Relaxed structures from a DFT study of Pd on Ge's site in GeSi3 (P-4m2)

They can include metastable forms and reference structures, such as a clean host or a free molecule. Learned potentials proposed many of the starting structures, and made any amorphous part.

A periodic cell (Ge11PdSi36, charge -2), relaxed in r2SCAN:
48
Lattice="-3.8855 -7.7711 -5.4926 3.8855 -7.7711 5.4926 -7.7711 3.8855 5.4926" pbc="T T T"
Si -3.916 -6.049 -4.021
Si -1.933 -9.718 -2.713
Si -5.835 -5.813 -2.716
Si -1.958 -5.813 -2.722
Si -1.941 -11.695 -1.422
Si -5.847 -7.759 -1.378
Si -1.917 -7.764 -1.39
Si -5.813 -3.863 -1.379
Si -1.921 -3.839 -1.412
Ge -0.024 -11.818 0.022
Ge -3.876 -7.763 -0.002
Ge 0.008 -7.768 0.013
Ge -7.772 -3.879 -0.034
Ge -3.86 -3.867 0.004
Si 0.009 -9.779 1.382
Si -3.893 -9.721 1.386
Si -7.78 -5.812 1.4
Si -3.891 -5.824 1.401
Si -0.009 -5.76 1.368
Si -7.795 -1.951 1.395
Si -3.872 -1.914 1.391
Si 0.052 -1.718 1.431
Si -5.816 -9.773 2.744
Si -1.941 -9.719 2.733
Si 1.93 -9.681 2.728
Si 1.899 -5.853 2.725
Si -1.946 -5.817 2.739
Si -5.835 -1.931 2.736
Si -1.911 -1.911 2.743
Si -5.844 -5.849 2.755
Si -5.846 -11.707 4.098
Si -5.861 -7.822 4.082
Si -1.962 -7.774 4.076
Si 1.978 -7.758 4.085
Si -5.829 -3.885 4.078
Si -1.944 -3.874 4.077
Si -5.827 0.023 4.077
Ge 0.014 -7.786 5.417
Ge -3.911 -7.778 5.478
Ge -3.885 -3.895 5.489
Ge 0.005 -3.9 5.48
Ge -3.899 -0.007 5.519
Ge -7.761 0.149 5.503
Si 0.02 -5.865 6.857
Si -3.883 -5.844 6.894
Si -3.898 -1.959 6.909
Si -1.898 -5.817 8.199
Pd -3.881 -3.866 10.914

A periodic cell (Ge11PdSi36, charge -2, atomic moments summing to 1 μB), relaxed in r2SCAN:
48
Lattice="-3.8855 -7.7711 -5.4926 3.8855 -7.7711 5.4926 -7.7711 3.8855 5.4926" pbc="T T T"
Si -1.964 -9.735 -2.719
Si -5.812 -5.807 -2.725
Si -1.952 -5.785 -2.705
Si -1.917 -11.694 -1.402
Si -5.837 -7.767 -1.407
Si -1.922 -7.762 -1.412
Si -5.868 -3.875 -1.373
Si -1.932 -3.849 -1.377
Pd 0.01 -15.506 0.012
Ge -0.001 -11.734 0.041
Ge -3.875 -7.759 -0.013
Ge 0.003 -7.761 0.003
Ge -7.864 -3.871 -0.025
Ge -3.897 -3.868 0.017
Ge -0.003 -3.793 0.047
Si -3.88 -9.711 1.379
Si 0.007 -9.74 1.377
Si -7.809 -5.814 1.396
Si -3.891 -5.828 1.404
Si 0.007 -5.795 1.385
Si -7.808 -1.942 1.399
Si -3.868 -1.921 1.406
Si 0.008 -1.817 1.427
Si 0.014 -13.68 1.463
Si -5.824 -9.741 2.711
Si -1.936 -9.725 2.739
Si -5.853 -5.843 2.741
Si -1.935 -5.835 2.743
Si -5.841 -1.931 2.731
Si -1.92 -1.957 2.762
Si 2.092 -7.796 4.049
Si -5.951 -11.669 4.05
Si -5.852 -7.805 4.073
Si -1.909 -7.786 4.08
Si -5.832 -3.887 4.072
Si -1.944 -3.902 4.098
Si -5.856 0.02 4.075
Ge 0.104 -7.787 5.435
Ge -3.881 -7.789 5.459
Ge -3.894 -3.9 5.493
Ge 0.017 -3.904 5.492
Ge -3.902 0.013 5.482
Si -3.891 -5.862 6.871
Si 0.032 -5.861 6.875
Si -3.895 -1.934 6.872
Si -5.835 -5.833 8.212
Si -1.924 -5.824 8.197
Si -5.833 -1.969 8.225

A periodic cell (Ge11PdSi36), relaxed in r2SCAN:
48
Lattice="-3.8855 -7.7711 -5.4926 3.8855 -7.7711 5.4926 -7.7711 3.8855 5.4926" pbc="T T T"
Si -1.936 -9.716 -2.673
Si -5.847 -5.816 -2.678
Si -1.929 -5.799 -2.672
Si -1.913 -11.694 -1.383
Si -5.851 -7.762 -1.354
Si -1.916 -7.76 -1.358
Si -5.911 -3.865 -1.354
Si -1.971 -3.846 -1.351
Ge -3.86 -11.673 0.008
Ge -3.88 -7.752 0.014
Pd -11.618 -3.864 0.038
Ge -7.937 -3.877 0.003
Ge -3.934 -3.869 0.044
Ge -0.016 -3.758 0.036
Si 0.019 -9.77 1.405
Si -3.863 -9.715 1.383
Si -7.82 -5.82 1.41
Si -3.894 -5.826 1.428
Si 0.006 -5.784 1.41
Si -7.813 -1.934 1.399
Si -3.879 -1.923 1.428
Si -0.008 -1.819 1.529
Si -0.003 -13.699 1.55
Si -5.831 -9.704 2.668
Si -1.928 -9.732 2.746
Si -5.86 -5.834 2.745
Si -5.857 -1.924 2.736
Si -1.931 -5.825 2.757
Si -1.96 -1.941 2.811
Si -5.993 -11.663 3.96
Si 2.138 -7.787 4.01
Si -5.819 -7.805 4.063
Si -1.853 -7.788 4.075
Si -5.836 -3.882 4.072
Si -1.933 -3.904 4.117
Si -5.874 0.029 4.075
Ge -3.842 -7.803 5.44
Ge -7.74 -7.901 5.513
Ge 0.158 -7.786 5.47
Ge -7.749 -3.884 5.52
Ge -3.898 -3.898 5.48
Ge -3.933 0.024 5.487
Si -3.887 -5.871 6.836
Si -3.895 -1.93 6.843
Si 0.04 -5.847 6.885
Si -5.802 -5.865 8.202
Si -1.943 -5.854 8.159
Si -5.806 -1.931 8.209

A periodic cell (Ge11PdSi36, atomic moments summing to 1 μB), relaxed in r2SCAN:
48
Lattice="-3.8855 -7.7711 -5.4926 3.8855 -7.7711 5.4926 -7.7711 3.8855 5.4926" pbc="T T T"
Si -1.943 -9.707 -2.73
Si -5.833 -5.834 -2.727
Si -1.942 -5.833 -2.738
Si -1.948 -11.67 -1.399
Si -5.837 -7.769 -1.378
Si -1.935 -7.77 -1.384
Si -5.824 -3.878 -1.389
Si -1.949 -3.871 -1.399
Ge -3.884 -11.66 0.008
Ge -0.002 -11.73 -0.002
Ge -7.783 -7.77 0.017
Ge -3.883 -7.763 0.011
Ge -7.774 -3.888 0.007
Ge -3.883 -3.879 0.014
Si -0.011 -13.695 1.438
Si -3.885 -9.716 1.402
Si 0.005 -9.739 1.415
Si -7.776 -5.828 1.413
Si -3.888 -5.826 1.412
Si 0.001 -5.801 1.411
Si -7.774 -1.942 1.405
Si -3.883 -1.933 1.406
Si 0.005 -1.851 1.428
Si -5.827 -9.724 2.748
Si 1.941 -5.823 2.745
Si -5.831 -1.941 2.748
Si -1.942 -9.72 2.751
Si -5.834 -5.832 2.758
Si -1.943 -5.822 2.751
Si -1.943 -1.929 2.757
Si -5.836 -11.663 4.103
Si -5.829 -7.787 4.089
Si -1.942 -7.773 4.087
Si 1.958 -7.766 4.104
Si -5.824 -3.885 4.092
Si -1.94 -3.886 4.096
Si -5.827 0.007 4.086
Ge -3.885 -7.779 5.491
Ge 0.007 -7.773 5.486
Ge -7.762 -3.882 5.5
Ge -3.884 -3.889 5.501
Ge -7.77 0.07 5.481
Si -3.883 -5.838 6.895
Si 0.003 -5.831 6.898
Si -3.888 -1.946 6.9
Si -5.821 -5.831 8.239
Si -1.94 -5.826 8.235
Pd -3.882 -3.881 10.958

A periodic cell (Ge11PdSi36, charge +2), relaxed in r2SCAN:
48
Lattice="-3.8855 -7.7711 -5.4926 3.8855 -7.7711 5.4926 -7.7711 3.8855 5.4926" pbc="T T T"
Pd -3.869 -7.776 -5.418
Si -5.846 -5.842 -2.75
Si -1.948 -11.654 -1.39
Si -5.828 -7.777 -1.405
Si -1.96 -7.782 -1.399
Si -5.849 -3.879 -1.408
Si -1.98 -3.894 -1.417
Ge -3.889 -11.645 0.005
Ge -3.899 -7.773 0.005
Ge -7.812 -3.896 0.023
Ge -3.907 -3.893 0.001
Si -0.018 -13.549 1.398
Si -3.887 -9.717 1.411
Si 0.008 -9.686 1.441
Si -7.769 -5.846 1.402
Si -3.883 -5.834 1.396
Si 0.012 -5.848 1.432
Si -3.888 -1.95 1.393
Si -0.012 -2.013 1.397
Si -7.767 -1.933 1.393
Si -5.852 -9.695 2.743
Si -9.717 -5.823 2.726
Si -5.821 -5.824 2.735
Si -1.939 -5.823 2.74
Si -9.713 -1.972 2.717
Si -5.828 -1.954 2.727
Si -1.957 -1.937 2.733
Si -1.945 -9.714 2.751
Si -5.888 -11.652 4.093
Si -5.8 -7.761 4.076
Si -1.912 -7.766 4.078
Si 2.015 -7.761 4.125
Si -5.82 -3.888 4.074
Si -1.93 -3.892 4.085
Si -5.824 -0.014 4.063
Ge -7.777 -0.031 5.426
Ge -3.858 -7.778 5.479
Ge 0.033 -7.765 5.521
Ge -7.749 -7.741 5.454
Ge -7.761 -3.884 5.464
Ge -3.881 -3.876 5.475
Ge -3.894 0.007 5.474
Si -3.882 -5.827 6.862
Si -0.012 -5.802 6.907
Si -3.878 -1.936 6.868
Si -5.788 -5.842 8.238
Si -1.981 -5.84 8.234
Si -5.788 -1.915 8.236

A periodic cell (Ge11PdSi36, charge -4), relaxed in r2SCAN:
48
Lattice="-3.8855 -7.7711 -5.4926 3.8855 -7.7711 5.4926 -7.7711 3.8855 5.4926" pbc="T T T"
Si -1.98 -9.725 -2.732
Si -5.82 -5.812 -2.712
Si -1.968 -5.775 -2.693
Si -1.937 -11.704 -1.42
Si -5.839 -7.778 -1.398
Si -1.918 -7.754 -1.42
Si -5.824 -3.885 -1.374
Si -1.898 -3.846 -1.385
Ge -0.044 -11.691 0.049
Ge -7.777 -7.765 0.037
Ge -3.866 -7.749 0.002
Ge -7.772 -3.856 -0.005
Ge -3.862 -3.854 0.006
Ge 0.013 -3.71 0.065
Si 0.045 -1.651 1.35
Si -3.909 -9.714 1.386
Si 0.001 -9.69 1.363
Si -7.791 -5.804 1.42
Si -3.889 -5.801 1.408
Si -0.006 -5.728 1.398
Si -7.811 -1.925 1.423
Si -3.868 -1.907 1.397
Si -0.011 -13.627 1.474
Si -1.947 -9.743 2.739
Si 1.917 -9.698 2.735
Si -5.83 -1.944 2.748
Si -1.881 -1.933 2.729
Si -5.826 -9.811 2.773
Si -5.841 -5.869 2.771
Si 1.907 -5.895 2.767
Si -1.946 -5.848 2.756
Si -5.862 -11.718 4.129
Si -5.886 -7.84 4.093
Si -1.969 -7.808 4.087
Si 2.035 -7.801 4.105
Si -5.821 -3.894 4.069
Si -1.953 -3.903 4.066
Si -5.839 0.002 4.096
Pd -7.749 -11.473 5.444
Ge 0.039 -7.778 5.413
Ge -3.922 -7.766 5.492
Ge -3.884 -3.882 5.501
Ge 0 -3.9 5.483
Ge -7.763 -3.807 5.495
Si 0.027 -5.859 6.862
Si -3.881 -5.83 6.906
Si -3.903 -1.95 6.922
Si -1.888 -5.831 8.231

A periodic cell (Ge11PdSi36, charge -3, atomic moments summing to 0.5 μB), relaxed in r2SCAN:
48
Lattice="-3.8855 -7.7711 -5.4926 3.8855 -7.7711 5.4926 -7.7711 3.8855 5.4926" pbc="T T T"
Si -1.971 -9.729 -2.736
Si -5.812 -5.814 -2.731
Si -1.964 -5.788 -2.713
Si -1.936 -11.7 -1.421
Si -5.838 -7.77 -1.401
Si -1.917 -7.761 -1.422
Si -5.824 -3.882 -1.38
Si -1.9 -3.847 -1.396
Ge -0.037 -11.747 0.043
Ge -7.771 -7.775 0.027
Ge -3.866 -7.761 -0.012
Ge 0 -7.746 -0.001
Ge -7.782 -3.871 -0.03
Ge -3.861 -3.866 -0.004
Ge 0.014 -3.757 0.047
Si -0.004 -13.725 1.45
Si -3.896 -9.719 1.379
Si 0 -9.736 1.366
Si -7.792 -5.808 1.406
Si -3.89 -5.821 1.398
Si 0 -5.773 1.379
Si -7.803 -1.949 1.407
Si -3.868 -1.918 1.389
Si 0.036 -1.714 1.366
Si -1.944 -9.731 2.735
Si 1.914 -9.697 2.728
Si -1.944 -5.841 2.74
Si -5.83 -1.939 2.738
Si -1.895 -1.934 2.729
Si -5.814 -9.784 2.754
Si -5.846 -5.864 2.755
Si 1.905 -5.883 2.752
Si -5.864 -11.704 4.107
Si -5.874 -7.828 4.095
Si -1.961 -7.793 4.086
Si 2.013 -7.797 4.092
Si -5.832 -3.894 4.072
Si -1.953 -3.894 4.071
Si -5.83 0.008 4.091
Pd -7.76 -11.57 5.43
Ge 0.035 -7.789 5.412
Ge -3.913 -7.778 5.487
Ge -3.889 -3.894 5.494
Ge 0.001 -3.907 5.478
Si 0.023 -5.869 6.861
Si -3.888 -5.841 6.903
Si -3.9 -1.957 6.916
Si -1.897 -5.824 8.217

A periodic cell (Ge11PdSi36, charge -1, atomic moments summing to 0.5 μB), relaxed in r2SCAN:
48
Lattice="-3.8855 -7.7711 -5.4926 3.8855 -7.7711 5.4926 -7.7711 3.8855 5.4926" pbc="T T T"
Si -3.883 -5.992 -3.983
Si -1.933 -9.718 -2.697
Si -5.834 -5.818 -2.706
Si -1.932 -5.805 -2.697
Si -1.925 -11.697 -1.408
Si -5.85 -7.762 -1.372
Si -1.917 -7.764 -1.378
Si -5.857 -3.867 -1.372
Si -1.943 -3.84 -1.387
Ge 0.006 -11.807 0.014
Ge -3.88 -7.759 0.001
Ge -7.849 -3.879 -0.024
Ge -3.894 -3.87 0.019
Ge 0 -3.743 0.016
Si 0.009 -9.779 1.381
Si -3.877 -9.718 1.382
Si -7.799 -5.814 1.401
Si -3.892 -5.826 1.41
Si -0.005 -5.77 1.378
Si -7.796 -1.943 1.391
Si -3.872 -1.919 1.404
Si 0.022 -1.767 1.48
Si -5.825 -9.738 2.703
Si -1.934 -9.727 2.736
Si -5.851 -5.839 2.744
Si -1.937 -5.821 2.742
Si -5.841 -1.929 2.731
Si -1.935 -1.929 2.775
Si -5.92 -11.679 4.039
Si 2.034 -7.775 4.021
Si -5.839 -7.811 4.065
Si -1.91 -7.78 4.071
Si -5.831 -3.884 4.072
Si -1.936 -3.891 4.095
Si -5.848 0.026 4.068
Ge 0.081 -7.785 5.437
Ge -3.877 -7.79 5.453
Pd 3.874 -7.752 5.475
Ge -7.757 -3.883 5.506
Ge -3.889 -3.896 5.482
Ge 0.019 -3.9 5.487
Ge -3.917 0.011 5.499
Si -3.883 -5.858 6.86
Si 0.031 -5.855 6.868
Si -3.897 -1.942 6.871
Si -5.829 -5.836 8.195
Si -1.922 -5.829 8.181
Si -5.845 -1.946 8.2

A periodic cell (Ge11PdSi36, charge +1, atomic moments summing to 0.5 μB), relaxed in r2SCAN:
48
Lattice="-3.8855 -7.7711 -5.4926 3.8855 -7.7711 5.4926 -7.7711 3.8855 5.4926" pbc="T T T"
Pd -3.852 -7.765 -5.437
Si -1.943 -9.711 -2.712
Si -5.848 -5.829 -2.708
Si -1.936 -5.828 -2.716
Si -1.929 -11.672 -1.379
Si -5.84 -7.769 -1.373
Si -1.939 -7.77 -1.371
Si -5.88 -3.872 -1.376
Si -1.976 -3.87 -1.375
Ge -3.874 -11.659 0.011
Ge -3.89 -7.759 0.016
Ge -7.876 -3.886 0.017
Ge -3.922 -3.878 0.03
Ge -0.009 -3.837 -0.009
Si -3.874 -9.715 1.399
Si 0.014 -9.727 1.429
Si -7.797 -5.831 1.411
Si -3.888 -5.827 1.419
Si 0.011 -5.816 1.429
Si -7.791 -1.935 1.402
Si -3.885 -1.935 1.418
Si -0.012 -13.621 1.481
Si -0.015 -1.919 1.473
Si -5.842 -9.697 2.705
Si -5.842 -5.828 2.744
Si -5.845 -1.94 2.738
Si -1.937 -9.723 2.753
Si -1.934 -5.825 2.755
Si -1.963 -1.941 2.783
Si -5.936 -11.656 4.023
Si -5.809 -7.782 4.073
Si -1.882 -7.778 4.082
Si 2.078 -7.774 4.072
Si -5.83 -3.885 4.079
Si -1.933 -3.899 4.109
Si -5.848 0.008 4.072
Ge -7.742 -7.821 5.49
Ge -3.85 -7.793 5.464
Ge 0.098 -7.777 5.498
Ge -7.757 -3.882 5.499
Ge -3.892 -3.89 5.484
Ge -3.915 0.018 5.485
Si -3.885 -5.852 6.855
Si 0.016 -5.826 6.897
Si -3.888 -1.933 6.857
Si -5.794 -5.857 8.226
Si -1.96 -5.848 8.197
Si -5.794 -1.92 8.23

A periodic cell (Ge23PdSi72), relaxed in r2SCAN:
96
Lattice="7.7711 0 -10.9852 3.8855 11.6566 -5.4926 7.7711 3.8855 10.9852" pbc="T T T"
Si 9.708 5.822 -13.719
Si 9.716 9.728 -13.711
Si 9.714 7.763 -12.384
Si 9.696 11.658 -12.354
Si 13.609 11.654 -12.352
Pd 7.788 0.113 -10.98
Ge 11.648 7.77 -10.973
Ge 7.756 11.653 -10.965
Ge 11.653 11.659 -10.968
Ge 7.775 3.771 -10.941
Si 7.77 5.778 -9.57
Si 11.654 5.82 -9.578
Si 7.774 9.685 -9.596
Si 11.647 9.715 -9.571
Si 15.538 13.589 -9.593
Si 7.763 1.85 -9.407
Si 5.8 1.965 -8.16
Si 9.732 1.959 -8.164
Si 9.712 5.821 -8.229
Si 9.698 9.712 -8.231
Si 13.595 9.713 -8.239
Si 13.611 13.597 -8.228
Si 5.681 11.611 -7.007
Si 5.817 3.912 -6.854
Si 9.721 3.905 -6.854
Si 5.813 7.775 -6.896
Si 9.699 7.768 -6.893
Si 13.595 7.767 -6.908
Si 9.641 11.655 -6.887
Si 13.583 11.651 -6.89
Ge 3.875 3.931 -5.471
Ge 7.767 3.892 -5.465
Ge 11.669 3.89 -5.476
Ge 7.756 7.769 -5.489
Ge 11.653 7.767 -5.503
Ge 3.877 7.888 -5.476
Ge 7.629 11.645 -5.514
Ge 11.618 11.646 -5.495
Ge 15.541 11.655 -5.494
Si 7.771 1.942 -4.068
Si 3.887 1.962 -4.087
Si 7.769 5.834 -4.07
Si 11.662 5.832 -4.089
Si 3.876 5.892 -4.075
Si 7.742 9.715 -4.093
Si 11.652 9.7 -4.091
Si 15.551 9.701 -4.103
Si 3.88 9.885 -4.064
Si 11.651 13.592 -4.097
Si 15.564 13.603 -4.095
Si 13.624 5.826 -2.777
Si 9.699 9.706 -2.762
Si 13.612 9.683 -2.757
Si 9.695 13.588 -2.766
Si 13.608 13.59 -2.766
Si 5.82 1.946 -2.734
Si 5.822 5.845 -2.732
Si 9.726 5.827 -2.739
Si 5.817 9.732 -2.725
Si 13.759 3.848 -1.495
Si 1.932 3.858 -1.393
Si 5.839 3.891 -1.395
Si 9.784 3.885 -1.397
Si 13.626 7.739 -1.396
Si 5.822 7.78 -1.382
Si 9.719 7.771 -1.402
Si 9.709 11.645 -1.422
Si 13.616 11.634 -1.432
Ge 3.885 3.878 0.004
Ge 7.811 3.882 -0.005
Ge 11.798 3.875 -0.023
Ge 7.779 7.773 0.007
Ge 11.672 7.759 -0.006
Ge 7.785 11.643 0.009
Ge 11.665 11.627 -0.045
Ge 15.543 11.615 -0.007
Si 11.656 13.561 1.347
Si 3.848 1.927 1.397
Si 7.784 5.822 1.402
Si 11.693 5.814 1.394
Si 7.78 9.709 1.417
Si 11.663 9.705 1.39
Si 5.833 5.82 2.738
Si 9.739 5.814 2.732
Si 9.731 9.712 2.747
Si 9.723 13.573 2.696
Si 13.591 13.559 2.69
Si 13.59 9.709 2.754
Si 5.82 3.875 4.076
Si 9.719 3.873 4.078
Si 9.732 7.765 4.074
Si 9.718 11.662 4.084
Ge 7.769 3.871 5.47
Ge 7.777 7.772 5.459
Si 7.774 5.833 6.85
Si 9.698 5.827 8.207

A periodic cell (Ge23PdSi72, charge +2), relaxed in r2SCAN:
96
Lattice="7.7711 0 -10.9852 3.8855 11.6566 -5.4926 7.7711 3.8855 10.9852" pbc="T T T"
Si 9.723 7.771 -12.394
Si 9.713 11.655 -12.378
Si 13.607 11.659 -12.371
Ge 11.651 7.774 -10.986
Ge 11.658 11.656 -10.982
Si 7.769 1.924 -9.591
Si 7.775 5.816 -9.58
Si 11.66 5.823 -9.592
Si 7.777 9.714 -9.583
Si 11.653 9.714 -9.584
Si 15.539 13.61 -9.581
Si 9.719 5.82 -8.25
Si 9.724 1.918 -8.249
Si 9.711 9.699 -8.235
Si 13.595 9.712 -8.245
Si 13.605 13.592 -8.233
Si 5.837 3.882 -6.901
Si 9.701 3.884 -6.904
Si 5.837 7.755 -6.902
Si 9.715 7.755 -6.891
Si 13.601 7.771 -6.905
Si 13.585 11.648 -6.899
Si 5.816 11.653 -6.906
Si 9.703 11.651 -6.914
Ge 7.769 3.875 -5.495
Ge 11.664 3.874 -5.512
Ge 7.773 7.763 -5.498
Ge 11.668 7.768 -5.496
Pd 3.889 11.644 -5.497
Ge 7.754 11.653 -5.479
Ge 11.64 11.656 -5.492
Ge 15.532 11.651 -5.501
Si 3.891 1.934 -4.085
Si 7.775 1.938 -4.089
Si 3.891 5.829 -4.084
Si 7.779 5.822 -4.098
Si 11.646 5.812 -4.104
Si 3.891 9.714 -4.081
Si 7.774 9.701 -4.097
Si 11.653 9.709 -4.099
Si 15.539 9.71 -4.099
Si 11.653 13.599 -4.097
Si 15.537 13.585 -4.096
Si 5.838 5.83 -2.756
Si 13.615 5.84 -2.758
Si 9.717 9.713 -2.753
Si 13.598 9.716 -2.761
Si 17.479 9.721 -2.758
Si 9.716 13.595 -2.751
Si 13.594 13.598 -2.754
Si 17.471 13.62 -2.754
Si 5.829 1.948 -2.744
Si 9.722 5.829 -2.748
Si 5.846 9.732 -2.744
Si 1.953 3.891 -1.409
Si 5.841 3.891 -1.405
Si 9.727 3.884 -1.419
Si 13.618 3.892 -1.406
Si 5.815 7.763 -1.406
Si 9.713 7.775 -1.41
Si 13.586 7.776 -1.414
Si 9.714 11.654 -1.411
Si 13.595 11.654 -1.416
Ge 3.894 3.885 -0.007
Ge 7.789 3.888 0
Ge 11.675 3.881 0.018
Ge 7.771 7.775 -0.015
Ge 11.653 7.772 -0.004
Ge 15.538 7.757 -0.033
Ge 11.656 11.649 -0.01
Ge 7.791 11.655 0.012
Ge 15.531 11.652 -0.015
Si 3.89 1.946 1.395
Si 7.764 5.83 1.391
Si 11.65 5.833 1.396
Si 7.767 9.707 1.398
Si 11.65 9.713 1.395
Si 11.654 13.594 1.386
Si 5.828 5.832 2.738
Si 9.706 5.829 2.736
Si 13.583 5.806 2.739
Si 9.711 9.709 2.737
Si 13.592 9.701 2.73
Si 9.735 13.589 2.748
Si 13.577 13.58 2.742
Si 5.831 3.886 4.071
Si 9.703 3.885 4.075
Si 9.71 7.769 4.079
Si 9.703 11.649 4.084
Ge 7.766 3.882 5.484
Ge 11.639 3.884 5.487
Ge 7.77 7.774 5.481
Ge 11.644 7.768 5.482
Ge 11.656 11.666 5.465
Si 7.771 5.828 6.875
Si 9.692 5.841 8.236

A periodic cell (Ge23PdSi72, charge -1, atomic moments summing to 0.5 μB), relaxed in r2SCAN:
96
Lattice="7.7711 0 -10.9852 3.8855 11.6566 -5.4926 7.7711 3.8855 10.9852" pbc="T T T"
Si 9.71 5.812 -13.716
Si 9.756 9.735 -13.74
Si 9.72 7.769 -12.405
Si 9.7 11.659 -12.369
Si 13.607 11.653 -12.368
Pd 7.807 0.083 -10.977
Ge 11.649 7.764 -10.979
Ge 7.763 11.653 -10.97
Ge 11.654 11.658 -10.977
Ge 7.758 3.79 -10.935
Si 7.765 5.793 -9.583
Si 11.648 5.815 -9.582
Si 7.786 9.68 -9.615
Si 11.653 9.713 -9.577
Si 15.555 13.6 -9.573
Si 7.688 1.852 -9.463
Si 9.679 1.939 -8.212
Si 5.786 1.982 -8.154
Si 5.822 5.824 -8.231
Si 9.705 5.816 -8.235
Si 9.703 9.715 -8.241
Si 13.6 9.717 -8.24
Si 5.697 11.548 -6.97
Si 9.711 3.881 -6.88
Si 5.816 7.768 -6.899
Si 9.693 7.77 -6.906
Si 13.595 7.772 -6.902
Si 9.665 11.651 -6.883
Si 13.598 11.658 -6.889
Si 5.8 3.916 -6.846
Ge 3.867 3.922 -5.456
Ge 7.766 3.887 -5.474
Ge 11.653 3.889 -5.482
Ge 7.758 7.767 -5.49
Ge 11.64 7.779 -5.514
Ge 3.895 7.872 -5.458
Ge 7.658 11.632 -5.526
Ge 11.637 11.655 -5.496
Ge 15.554 11.669 -5.491
Si 7.769 1.939 -4.072
Si 3.87 1.95 -4.077
Si 7.765 5.829 -4.074
Si 11.643 5.846 -4.107
Si 3.874 5.879 -4.074
Si 7.753 9.713 -4.088
Si 11.656 9.71 -4.093
Si 15.551 9.713 -4.097
Si 3.951 9.87 -4.077
Si 11.652 13.598 -4.091
Si 15.578 13.622 -4.097
Si 13.587 5.847 -2.788
Si 9.705 9.708 -2.759
Si 13.608 9.701 -2.754
Si 13.616 13.604 -2.765
Si 5.816 1.938 -2.735
Si 9.724 1.948 -2.737
Si 5.82 5.835 -2.729
Si 9.717 5.828 -2.741
Si 5.838 9.701 -2.706
Si 1.914 3.843 -1.393
Si 5.825 3.883 -1.394
Si 9.76 3.889 -1.39
Si 13.745 3.935 -1.449
Si 5.84 7.763 -1.367
Si 9.72 7.773 -1.4
Si 13.616 7.758 -1.401
Si 9.709 11.649 -1.417
Si 13.611 11.652 -1.425
Ge 3.869 3.867 0.001
Ge 7.79 3.886 -0.003
Ge 11.767 3.896 -0.033
Ge 7.789 7.767 0.024
Ge 11.668 7.764 -0.001
Ge 11.661 11.647 -0.028
Ge 15.554 11.623 -0.021
Ge 7.779 11.659 0.01
Si 3.836 1.913 1.394
Si 7.78 5.819 1.416
Si 11.676 5.82 1.405
Si 7.785 9.719 1.417
Si 11.66 9.714 1.395
Si 11.657 13.579 1.374
Si 5.801 1.933 2.727
Si 5.824 5.823 2.744
Si 9.73 5.826 2.746
Si 13.621 13.548 2.68
Si 9.734 13.634 2.743
Si 9.73 9.735 2.758
Si 5.816 3.876 4.082
Si 9.717 3.882 4.085
Si 9.724 7.78 4.085
Si 9.736 11.69 4.095
Ge 7.767 3.878 5.479
Ge 7.774 7.774 5.476
Si 7.767 5.833 6.873
Si 9.689 5.781 8.241

A periodic cell (Ge23PdSi72, charge +1, atomic moments summing to 0.5 μB), relaxed in r2SCAN:
96
Lattice="7.7711 0 -10.9852 3.8855 11.6566 -5.4926 7.7711 3.8855 10.9852" pbc="T T T"
Si 9.723 7.765 -12.391
Si 9.711 11.657 -12.369
Si 13.607 11.657 -12.367
Pd 7.79 0.064 -10.977
Ge 7.77 3.834 -10.981
Ge 11.652 7.774 -10.98
Ge 11.659 11.657 -10.975
Si 7.779 5.803 -9.573
Si 11.659 5.823 -9.588
Si 7.781 9.696 -9.593
Si 11.655 9.715 -9.577
Si 15.54 13.6 -9.586
Si 7.761 1.916 -9.491
Si 5.804 1.949 -8.198
Si 9.73 1.944 -8.205
Si 9.722 5.825 -8.237
Si 9.709 9.707 -8.234
Si 13.6 9.713 -8.242
Si 13.61 13.592 -8.23
Si 5.758 11.623 -6.954
Si 5.827 3.9 -6.873
Si 9.716 3.898 -6.878
Si 5.832 7.763 -6.9
Si 9.712 7.764 -6.889
Si 13.6 7.77 -6.905
Si 13.582 11.648 -6.893
Si 9.678 11.655 -6.901
Ge 7.772 3.882 -5.481
Ge 11.671 3.884 -5.492
Ge 7.77 7.765 -5.491
Ge 11.666 7.767 -5.494
Ge 7.7 11.65 -5.496
Ge 11.63 11.651 -5.489
Ge 15.536 11.65 -5.5
Si 3.892 1.948 -4.09
Si 7.776 1.94 -4.078
Si 7.778 5.825 -4.085
Si 11.658 5.82 -4.09
Si 3.885 5.863 -4.08
Si 7.763 9.71 -4.094
Si 11.659 9.705 -4.092
Si 15.546 9.705 -4.1
Si 3.882 9.795 -4.09
Si 11.653 13.596 -4.094
Si 15.549 13.591 -4.098
Si 13.626 5.829 -2.76
Si 9.713 9.711 -2.758
Si 13.608 9.703 -2.755
Si 9.706 13.591 -2.758
Si 13.603 13.595 -2.759
Si 5.826 1.946 -2.74
Si 5.833 5.838 -2.746
Si 9.725 5.829 -2.741
Si 5.831 9.734 -2.744
Si 17.479 13.617 -2.744
Si 1.946 3.875 -1.397
Si 5.846 3.891 -1.402
Si 9.754 3.884 -1.409
Si 13.687 3.862 -1.437
Si 5.818 7.772 -1.399
Si 9.719 7.775 -1.407
Si 13.604 7.759 -1.405
Si 9.712 11.649 -1.416
Si 13.605 11.647 -1.42
Ge 3.896 3.882 -0.003
Ge 7.802 3.884 0.001
Ge 11.731 3.88 0.001
Ge 7.775 7.772 -0.009
Ge 11.662 7.766 -0.003
Ge 7.787 11.649 0.009
Ge 11.66 11.637 -0.023
Ge 15.541 11.633 -0.014
Ge 15.531 15.538 0.005
Si 3.87 1.938 1.396
Si 7.771 5.827 1.396
Si 11.67 5.826 1.398
Si 7.775 9.705 1.404
Si 11.656 9.708 1.397
Si 11.66 13.579 1.368
Si 5.829 5.828 2.739
Si 9.72 5.819 2.733
Si 9.719 9.707 2.744
Si 13.595 9.705 2.741
Si 9.733 13.58 2.724
Si 13.592 13.566 2.713
Si 5.828 3.881 4.072
Si 9.712 3.878 4.079
Si 9.72 7.762 4.077
Si 9.711 11.652 4.082
Ge 7.768 3.877 5.479
Ge 7.775 7.771 5.474
Ge 11.644 7.795 5.5
Ge 11.655 11.715 5.482
Si 7.777 5.828 6.868
Si 9.7 5.834 8.225
Si 9.71 9.711 8.238
